Relaxed structures from a DFT study of these cases:
- tricarbonyl(trimethylenemethane)ruthenium adsorbed on a full inhibitor layer of aniline (bound by aniline → C6H6N* + ½ H2; 4.5 per nm²) on bare TiN(100)
- the reaction Ru(tmm)(CO)3 → Ru(tmm)(CO)2* + CO* (Ru(tmm)(CO)3 = tricarbonyl(trimethylenemethane)ruthenium) at a full inhibitor layer of aniline (bound by aniline → C6H6N* + ½ H2; 4.5 per nm²) on bare TiN(100)
- the reaction [C6H6N]* + Ru(tmm)(CO)3 → [C6H6N]Ru(tmm)(CO)2* + CO (Ru(tmm)(CO)3 = tricarbonyl(trimethylenemethane)ruthenium) at a full inhibitor layer of aniline (bound by aniline → C6H6N* + ½ H2; 4.5 per nm²) on bare TiN(100)
- tricarbonyl(trimethylenemethane)ruthenium adsorbed on a full inhibitor layer of aniline (bound by aniline → C6H6N* + ½ H2; 4.5 per nm²), less one molecule per cell, on bare TiN(100)
- the reaction Ru(tmm)(CO)3 → Ru(tmm)(CO)2* + CO* (Ru(tmm)(CO)3 = tricarbonyl(trimethylenemethane)ruthenium) at a full inhibitor layer of aniline (bound by aniline → C6H6N* + ½ H2; 4.5 per nm²), less one molecule per cell, on bare TiN(100)
- the reaction [C6H6N]* + Ru(tmm)(CO)3 → [C6H6N]Ru(tmm)(CO)2* + CO (Ru(tmm)(CO)3 = tricarbonyl(trimethylenemethane)ruthenium) at a full inhibitor layer of aniline (bound by aniline → C6H6N* + ½ H2; 4.5 per nm²), less one molecule per cell, on bare TiN(100)

They can include metastable forms and reference structures, such as a clean host or a free molecule. Learned potentials proposed many of the starting structures, and made any amorphous part.

A slab (C49H48N87O3RuTi80), relaxed in r2SCAN+rVV10 with the first 80 atoms held:
268
Lattice="13.3585 0 0 0 13.3585 0 0 0 30" pbc="T T F"
N 0 0 6
N 6.679 0 6
Ti 4.676 0.668 6
Ti 11.355 0.668 6
N 2.672 1.336 6
N 9.351 1.336 6
Ti 0.668 2.004 6
Ti 7.347 2.004 6
N 5.343 2.672 6
N 12.023 2.672 6
Ti 3.34 3.34 6
Ti 10.019 3.34 6
N 1.336 4.008 6
N 8.015 4.008 6
Ti 6.011 4.676 6
Ti 12.691 4.676 6
N 4.008 5.343 6
N 10.687 5.343 6
Ti 2.004 6.011 6
Ti 8.683 6.011 6
N 0 6.679 6
N 6.679 6.679 6
Ti 4.676 7.347 6
Ti 11.355 7.347 6
N 2.672 8.015 6
N 9.351 8.015 6
Ti 0.668 8.683 6
Ti 7.347 8.683 6
N 5.343 9.351 6
N 12.023 9.351 6
Ti 3.34 10.019 6
Ti 10.019 10.019 6
N 1.336 10.687 6
N 8.015 10.687 6
Ti 6.011 11.355 6
Ti 12.691 11.355 6
N 4.008 12.023 6
N 10.687 12.023 6
Ti 2.004 12.691 6
Ti 8.683 12.691 6
Ti 0 0 8.112
Ti 6.679 0 8.112
N 4.676 0.668 8.112
N 11.355 0.668 8.112
Ti 2.672 1.336 8.112
Ti 9.351 1.336 8.112
N 0.668 2.004 8.112
N 7.347 2.004 8.112
Ti 5.343 2.672 8.112
Ti 12.023 2.672 8.112
N 3.34 3.34 8.112
N 10.019 3.34 8.112
Ti 1.336 4.008 8.112
Ti 8.015 4.008 8.112
N 6.011 4.676 8.112
N 12.691 4.676 8.112
Ti 4.008 5.343 8.112
Ti 10.687 5.343 8.112
N 2.004 6.011 8.112
N 8.683 6.011 8.112
Ti 0 6.679 8.112
Ti 6.679 6.679 8.112
N 4.676 7.347 8.112
N 11.355 7.347 8.112
Ti 2.672 8.015 8.112
Ti 9.351 8.015 8.112
N 0.668 8.683 8.112
N 7.347 8.683 8.112
Ti 5.343 9.351 8.112
Ti 12.023 9.351 8.112
N 3.34 10.019 8.112
N 10.019 10.019 8.112
Ti 1.336 10.687 8.112
Ti 8.015 10.687 8.112
N 6.011 11.355 8.112
N 12.691 11.355 8.112
Ti 4.008 12.023 8.112
Ti 10.687 12.023 8.112
N 2.004 12.691 8.112
N 8.683 12.691 8.112
Ti 4.698 0.673 10.235
Ti 11.363 0.661 10.231
N 2.679 1.336 10.243
N 9.349 1.332 10.239
Ti 0.672 2.018 10.214
N 12.02 2.672 10.248
Ti 10.002 3.348 10.222
Ti 12.719 4.672 10.236
N 10.686 5.339 10.242
Ti 1.964 6.006 10.237
Ti 8.64 5.997 10.221
Ti 4.709 7.321 10.208
Ti 11.393 7.322 10.22
N 2.679 8.007 10.232
N 9.361 8.007 10.235
Ti 0.666 8.673 10.215
Ti 7.348 8.685 10.212
N 12.011 9.348 10.231
N 5.334 9.362 10.233
Ti 3.3 10.033 10.226
Ti 9.98 10.038 10.222
Ti 12.732 11.339 10.224
Ti 6.054 11.375 10.229
N 4.011 12.025 10.248
N 10.686 12.022 10.244
Ti 1.983 12.677 10.225
Ti 8.641 12.688 10.222
N 13.356 13.356 10.242
N 6.674 0.013 10.268
Ti 7.338 2.015 10.261
N 5.341 2.685 10.265
Ti 3.342 3.362 10.255
N 1.344 4.007 10.259
N 8.017 4.001 10.269
Ti 6.042 4.685 10.254
N 4.009 5.348 10.255
N 0.001 6.673 10.253
N 6.682 6.682 10.268
N 1.335 10.678 10.255
N 8.014 10.689 10.251
Ti 2.649 1.343 12.245
Ti 9.363 1.345 12.234
N 0.663 1.992 12.25
Ti 10.7 5.322 12.231
Ti 2.655 8.018 12.216
Ti 9.356 8.014 12.21
Ti 12.033 9.347 12.216
Ti 5.34 9.351 12.204
Ti 3.975 12.025 12.241
Ti 10.686 12.024 12.23
N 4.631 0.666 12.32
N 11.349 0.654 12.343
N 7.351 2.018 12.349
Ti 12.045 2.636 12.274
Ti 5.334 2.688 12.321
N 10.049 3.317 12.316
Ti 4.017 5.388 12.291
N 8.703 6.019 12.325
N 11.351 7.349 12.331
N 4.672 7.384 12.268
N 0.665 8.66 12.271
N 7.356 8.695 12.254
N 10.017 10.013 12.339
N 2.005 12.677 12.332
N 8.7 12.701 12.326
Ti 0 13.32 12.273
N 3.341 3.345 12.359
Ti 1.369 4.019 12.399
N 6.02 4.716 12.392
N 12.68 4.657 12.355
N 1.999 6.023 12.359
N 3.342 10.011 12.372
N 12.674 11.341 12.359
N 6.004 11.351 12.358
Ti 8.053 4.025 12.538
Ti 13.324 6.67 12.539
Ti 1.342 10.641 12.514
Ti 8.043 10.674 12.533
Ti 6.636 13.337 12.518
Ti 6.685 6.7 12.569
H 8.675 1.477 14.319
H 10.604 6.471 14.434
H 7.097 8.245 14.388
N 6.456 0.178 14.47
N 8.365 4.12 14.51
O 3.981 6.095 14.506
N 13.308 6.744 14.518
N 6.801 7.274 14.485
N 1.107 10.448 14.493
N 7.972 10.678 14.513
O 5.17 2.764 14.622
H 3.075 8.591 14.574
H 10.488 9.783 14.574
H 6.95 1.031 14.713
N 1.319 3.772 14.665
H 4.857 11.376 14.681
H 0.3 11.001 14.764
H 7.086 11.094 14.793
C 1.479 1.374 14.884
H 2.564 1.456 14.851
C 0.705 2.551 14.887
H 0.659 4.525 14.874
H 8.301 5.073 14.855
H 0.886 6.943 14.869
C 0.909 0.133 15.078
C 12.675 2.429 15.071
H 1.554 12.624 15.118
C 12.882 0.014 15.24
H 12.06 3.324 15.164
C 12.111 1.171 15.259
C 8.838 1.879 15.315
C 4.272 3.073 15.314
C 3.538 5.375 15.317
H 11.053 1.101 15.44
C 11.025 6.665 15.415
H 12.405 12.419 15.444
C 8.695 3.26 15.524
C 2.622 8.837 15.533
C 10.142 10.192 15.514
C 12.413 6.839 15.565
C 1.616 9.823 15.601
C 8.818 10.658 15.603
C 4.912 12.007 15.568
C 5.716 13.164 15.557
H 6.337 4.922 15.731
C 6.606 7.055 15.835
H 9.12 13.282 16.127
Ru 2.915 3.932 16.241
C 9.06 0.982 16.349
H 9.093 6.737 16.328
H 6.787 9.144 16.309
C 6.405 5.782 16.386
C 10.162 6.808 16.491
H 11.971 9.767 16.52
H 3.951 7.541 16.604
C 10.978 10.188 16.618
C 6.667 8.15 16.723
C 3.142 8.256 16.683
H 3.704 10.686 16.725
C 4.269 11.602 16.731
C 5.781 0.561 16.752
H 6.387 1.46 16.767
C 8.871 3.696 16.859
C 12.88 7.13 16.862
C 1.162 10.178 16.893
C 8.372 11.095 16.869
H 0.584 7.286 17.001
H 0.417 10.961 16.985
H 7.351 11.45 16.974
H 8.8 4.751 17.076
H 1.022 2.103 17.487
H 0.44 4.529 17.52
C 9.188 1.431 17.653
C 2.043 2.379 17.718
C 1.472 4.73 17.783
C 6.365 5.615 17.763
C 10.644 7.072 17.767
C 5.128 0.15 17.899
H 2.74 1.57 17.904
C 9.096 2.803 17.89
C 12.017 7.223 17.94
C 2.673 8.617 17.942
C 10.535 10.653 17.851
C 4.37 12.339 17.903
C 1.68 9.59 18.033
C 9.219 11.094 17.965
H 1.702 5.739 18.1
C 6.6 7.976 18.091
C 2.305 3.666 18.24
H 6.274 4.612 18.159
C 3.693 4.027 18.29
H 9.352 0.73 18.461
H 4.419 3.254 18.516
H 3.957 5.033 18.59
C 6.465 6.697 18.629
H 9.958 7.185 18.597
H 6.664 8.844 18.738
H 11.191 10.637 18.713
H 5.22 0.742 18.803
H 3.1 8.169 18.831
H 3.868 12.002 18.801
H 9.193 3.188 18.898
H 12.423 7.441 18.922
H 8.842 11.44 18.921
H 1.31 9.903 19.003
C 12.107 3.261 19.078
H 6.439 6.547 19.701
O 11.801 3.961 19.907

A slab (C48H48N87O2RuTi80), relaxed in r2SCAN+rVV10 with the first 80 atoms held:
266
Lattice="13.3585 0 0 0 13.3585 0 0 0 30" pbc="T T F"
N 0 0 6
N 6.679 0 6
Ti 4.676 0.668 6
Ti 11.355 0.668 6
N 2.672 1.336 6
N 9.351 1.336 6
Ti 0.668 2.004 6
Ti 7.347 2.004 6
N 5.343 2.672 6
N 12.023 2.672 6
Ti 3.34 3.34 6
Ti 10.019 3.34 6
N 1.336 4.008 6
N 8.015 4.008 6
Ti 6.011 4.676 6
Ti 12.691 4.676 6
N 4.008 5.343 6
N 10.687 5.343 6
Ti 2.004 6.011 6
Ti 8.683 6.011 6
N 0 6.679 6
N 6.679 6.679 6
Ti 4.676 7.347 6
Ti 11.355 7.347 6
N 2.672 8.015 6
N 9.351 8.015 6
Ti 0.668 8.683 6
Ti 7.347 8.683 6
N 5.343 9.351 6
N 12.023 9.351 6
Ti 3.34 10.019 6
Ti 10.019 10.019 6
N 1.336 10.687 6
N 8.015 10.687 6
Ti 6.011 11.355 6
Ti 12.691 11.355 6
N 4.008 12.023 6
N 10.687 12.023 6
Ti 2.004 12.691 6
Ti 8.683 12.691 6
Ti 0 0 8.112
Ti 6.679 0 8.112
N 4.676 0.668 8.112
N 11.355 0.668 8.112
Ti 2.672 1.336 8.112
Ti 9.351 1.336 8.112
N 0.668 2.004 8.112
N 7.347 2.004 8.112
Ti 5.343 2.672 8.112
Ti 12.023 2.672 8.112
N 3.34 3.34 8.112
N 10.019 3.34 8.112
Ti 1.336 4.008 8.112
Ti 8.015 4.008 8.112
N 6.011 4.676 8.112
N 12.691 4.676 8.112
Ti 4.008 5.343 8.112
Ti 10.687 5.343 8.112
N 2.004 6.011 8.112
N 8.683 6.011 8.112
Ti 0 6.679 8.112
Ti 6.679 6.679 8.112
N 4.676 7.347 8.112
N 11.355 7.347 8.112
Ti 2.672 8.015 8.112
Ti 9.351 8.015 8.112
N 0.668 8.683 8.112
N 7.347 8.683 8.112
Ti 5.343 9.351 8.112
Ti 12.023 9.351 8.112
N 3.34 10.019 8.112
N 10.019 10.019 8.112
Ti 1.336 10.687 8.112
Ti 8.015 10.687 8.112
N 6.011 11.355 8.112
N 12.691 11.355 8.112
Ti 4.008 12.023 8.112
Ti 10.687 12.023 8.112
N 2.004 12.691 8.112
N 8.683 12.691 8.112
Ti 4.697 0.674 10.236
Ti 11.364 0.658 10.231
N 2.679 1.336 10.246
N 9.35 1.332 10.241
Ti 0.673 2.016 10.214
N 12.021 2.671 10.246
Ti 10.003 3.346 10.22
Ti 12.72 4.671 10.236
N 10.686 5.339 10.242
Ti 1.965 6.006 10.238
Ti 8.64 6 10.22
Ti 4.709 7.322 10.207
Ti 11.393 7.322 10.219
N 2.679 8.008 10.231
N 9.361 8.008 10.235
Ti 0.666 8.674 10.214
Ti 7.348 8.685 10.213
N 12.011 9.347 10.231
N 5.334 9.363 10.232
Ti 3.3 10.033 10.224
Ti 9.979 10.038 10.224
Ti 12.731 11.339 10.227
Ti 6.054 11.376 10.229
N 4.01 12.026 10.247
N 10.685 12.021 10.245
Ti 1.98 12.677 10.226
Ti 8.642 12.688 10.223
N 13.356 13.355 10.24
N 6.674 0.014 10.269
Ti 7.337 2.015 10.262
N 5.341 2.685 10.267
Ti 3.342 3.362 10.258
N 1.345 4.006 10.26
N 8.017 4.002 10.268
Ti 6.041 4.686 10.254
N 4.009 5.349 10.255
N 0.001 6.673 10.252
N 6.682 6.683 10.265
N 1.335 10.678 10.254
N 8.014 10.689 10.252
Ti 9.364 1.346 12.238
Ti 10.7 5.32 12.228
Ti 2.654 8.018 12.214
Ti 9.357 8.016 12.211
Ti 12.035 9.345 12.215
Ti 5.337 9.352 12.202
Ti 3.977 12.027 12.24
Ti 10.681 12.021 12.232
N 4.63 0.667 12.323
N 11.346 0.651 12.337
Ti 2.646 1.343 12.251
N 0.663 1.989 12.252
Ti 12.049 2.635 12.272
Ti 5.331 2.69 12.323
N 10.053 3.313 12.306
Ti 4.019 5.39 12.292
N 8.703 6.023 12.316
N 11.352 7.346 12.332
N 4.673 7.385 12.265
N 0.665 8.662 12.27
N 7.353 8.695 12.256
N 10.016 10.01 12.345
N 2.006 12.676 12.329
N 8.699 12.698 12.329
Ti 13.354 13.314 12.28
N 7.352 2.022 12.35
N 3.34 3.347 12.363
Ti 1.37 4.023 12.397
N 6.022 4.717 12.398
N 12.68 4.657 12.355
N 1.999 6.024 12.36
N 3.343 10.011 12.369
N 12.674 11.337 12.362
N 6 11.353 12.361
Ti 8.056 4.03 12.525
Ti 13.324 6.669 12.543
Ti 1.346 10.64 12.514
Ti 8.036 10.675 12.534
Ti 6.638 13.341 12.519
Ti 6.688 6.705 12.567
H 8.598 1.511 14.33
H 7.081 8.243 14.433
N 6.47 0.214 14.472
N 8.459 4.158 14.484
O 3.983 6.124 14.504
H 10.615 6.528 14.47
N 13.32 6.757 14.521
N 6.805 7.263 14.486
N 1.145 10.456 14.495
N 7.928 10.673 14.517
O 5.131 2.783 14.646
H 3.116 8.607 14.571
H 10.537 10.103 14.598
H 6.952 1.075 14.706
N 1.317 3.794 14.685
H 4.845 11.43 14.698
H 8.435 5.116 14.823
H 0.342 11.011 14.771
H 6.998 10.986 14.788
C 1.535 1.401 14.902
H 2.616 1.505 14.912
C 0.732 2.559 14.887
H 0.634 4.53 14.878
H 0.908 6.919 14.865
C 12.697 2.404 15.022
C 0.986 0.144 15.055
C 12.156 1.13 15.145
H 12.058 3.283 15.11
H 1.647 12.648 15.114
C 12.956 13.349 15.137
H 11.092 1.024 15.261
C 8.901 1.916 15.291
C 4.249 3.118 15.346
C 3.527 5.422 15.323
H 12.488 12.387 15.316
C 11.04 6.809 15.428
C 8.867 3.308 15.478
C 2.684 8.87 15.534
C 10.13 10.451 15.538
H 6.362 4.839 15.556
C 12.433 6.956 15.562
C 1.674 9.85 15.605
C 8.757 10.747 15.616
C 4.917 12.063 15.583
C 5.739 13.206 15.564
C 6.662 6.949 15.822
H 9.135 13.325 16.137
C 9.178 1.033 16.325
Ru 2.895 3.994 16.265
C 6.468 5.637 16.277
H 9.116 6.971 16.349
C 10.186 7.047 16.495
H 6.891 8.994 16.455
H 4.031 7.588 16.6
H 11.979 10.218 16.571
C 3.221 8.302 16.683
C 10.943 10.524 16.657
C 4.273 11.674 16.75
C 5.827 0.603 16.759
H 6.456 1.486 16.767
C 9.237 3.771 16.761
C 12.914 7.32 16.835
C 6.771 7.97 16.79
H 3.694 10.768 16.751
H 9.256 4.835 16.95
C 1.243 10.225 16.899
C 8.248 11.116 16.88
H 0.623 7.443 16.964
H 0.508 11.016 16.994
H 7.192 11.351 16.976
H 1.007 2.184 17.525
C 9.508 1.51 17.584
H 0.399 4.601 17.562
C 6.49 5.356 17.635
C 10.681 7.395 17.745
C 2.026 2.468 17.758
C 9.553 2.891 17.78
C 1.437 4.813 17.796
C 5.168 0.211 17.908
C 12.058 7.52 17.903
C 2.769 8.676 17.945
C 10.433 10.912 17.89
C 4.388 12.415 17.918
H 2.721 1.663 17.966
H 6.392 4.326 17.954
C 1.776 9.649 18.038
C 9.074 11.2 17.989
H 1.665 5.83 18.089
C 6.765 7.682 18.142
C 2.28 3.765 18.266
C 3.669 4.125 18.312
H 9.731 0.82 18.388
H 4.389 3.352 18.554
H 3.943 5.135 18.592
C 6.645 6.364 18.579
H 10.002 7.583 18.566
H 9.828 3.293 18.75
H 5.276 0.805 18.81
H 3.207 8.238 18.833
H 11.075 10.958 18.762
H 3.883 12.089 18.819
H 12.475 7.797 18.866
H 6.872 8.492 18.856
H 8.646 11.494 18.941
H 1.426 9.976 19.011
H 6.667 6.129 19.637
